Crystal record: FrK2F3 (P-3m1)

The starting structure is a guess, made by putting other elements into another crystal's structure, with its cell estimated from like compounds, by learned potentials and a fit to DFT's volumes.

Structure relaxed by r2SCAN in our DFT code. Also run on that structure: PBEsol+SOC (VASP). Relaxed separately: the hybrid HSE06 (our DFT code) and PBEsol (our DFT code).

Computing times, on virtual CPUs of a shared AMD EPYC server
Method | k-points | One run
r2SCAN (our DFT code) | 7×7×3 | 26 s on 1 CPU
PBEsol (our DFT code) | 7×7×3 | 20 s on 1 CPU
PBEsol+SOC (VASP) | 7×7×3 | not given
LAK (VASP) | 7×7×3 | not given
DD-RSH-CAM (VASP) | 4×4×2 | not given
HSE06 (our DFT code) | 4×4×2 | 42 s on 1 CPU
One run is the wall time to compute the 6-atom cell from scratch, at fixed geometry with those k-points, plus any analysis of its bands, orbitals and charges, which differs between methods. One run of DD-RSH-CAM (VASP) leaves out the run for its permittivity. Semilocal runs correct the energies, forces and stresses of HSE06 (our DFT code) for a coarse k-mesh, and a single run's time leaves them out.

The HSE06 k-mesh is coarse, which can put its gap about 0.05 eV off.

Property | r2SCAN | HSE06 | PBEsol | PBEsol+SOC
Band gap (eV) | 6.02 | 7.07 | 5.25 | 5.00
Formation energy (eV/atom) | −2.844 | −2.697 | −2.635 | n/a
Volume per atom (Å³) | 22.05 | 22.66 | 21.69 | n/a
Mean static permittivity | 7.2 | n/a | 8.2 | n/a
Bulk modulus (GPa) | n/a | 27 | 29 | n/a
Harmonic-mean electron mass (m_e) | 0.412 | 0.414 | 0.400 | 0.405
Mean electronic permittivity | 2.18 | n/a | 2.30 | n/a
Shear modulus (GPa) | n/a | 14 | 15 | n/a
Debye temperature from elasticity (K) | n/a | 212 | 215 | n/a
Highest TO phonon at Γ (cm⁻¹) | 271 | 264 | 268 | n/a

In r2SCAN the valence edge is mainly F p. The hybrid DD-RSH-CAM in the program VASP disagrees on the band gap, giving 10.84 eV.

At 0 K, r2SCAN finds no imaginary vibration at the zone centre.

The crystal is trigonal (P-3m1). Its primitive cell in extended XYZ format, in Å:
6
Lattice="0 3.4378 1.9848 0 -3.4378 1.9848 9.6955 0 0" pbc="T T T"
F 4.848 0 0
F 7.743 -1.146 1.985
F 1.952 1.146 1.985
K 3.396 -1.146 1.985
K 6.299 1.146 1.985
Fr 0 0 0

Fr has 6 F at 3.01 Å; K has 6 F at 2.71 Å.